Relaxed point defects in ZrTa4B10 (P6/mmm)

Each is one defect in a periodic cell, named by the atoms that it adds and removes. Nearby atoms may have rearranged, and its site needn't be the most stable one. Unless it was free, the lattice is the bulk crystal's, which may come from another functional.

One interstitial H atom (B30HTa12Zr3), relaxed in r2SCAN with the lattice free:
46
Lattice="-4.6688 -2.6955 0 9.3376 0 0 0 0 16.7773" pbc="T T T"
Zr 1.559 -2.659 0.021
Zr -0.033 -0.024 0.021
Zr 3.15 -0.024 0.021
B 0.002 -1.801 1.82
B 3.115 -1.801 1.82
B -1.56 -0.906 1.811
B 1.559 -0.896 1.811
B 4.677 -0.906 1.811
B -3.11 -1.801 1.863
Ta 0.005 -0.003 3.5
Ta 3.112 -0.003 3.5
Ta 6.227 -0.007 3.5
B -3.11 -1.801 5.113
B 0.002 -1.801 5.109
B 3.115 -1.801 5.109
B -1.554 -0.903 5.108
B 1.559 -0.902 5.108
B 4.671 -0.903 5.108
Ta 0.003 -0.004 6.744
Ta 3.114 -0.004 6.744
Ta 6.227 -0.005 6.744
B -3.11 -1.801 8.389
B 0.002 -1.801 8.388
B 3.115 -1.801 8.388
B -1.555 -0.903 8.389
B 1.559 -0.902 8.389
B 4.672 -0.903 8.389
Ta 0 -0.005 10.034
Ta 3.117 -0.005 10.034
Ta 6.227 -0.002 10.034
B -3.11 -1.801 11.665
B 0.002 -1.801 11.668
B 3.115 -1.801 11.668
B -1.555 -0.903 11.668
B 1.559 -0.902 11.668
B 4.672 -0.903 11.668
Ta 0 -0.006 13.28
Ta 3.117 -0.006 13.28
Ta 6.227 -0.001 13.28
B -3.11 -1.801 14.936
B -1.533 -0.891 14.939
B 1.559 -0.927 14.939
B 4.65 -0.891 14.939
B 0.002 -1.801 14.967
B 3.115 -1.801 14.967
H -3.11 -1.801 16.294
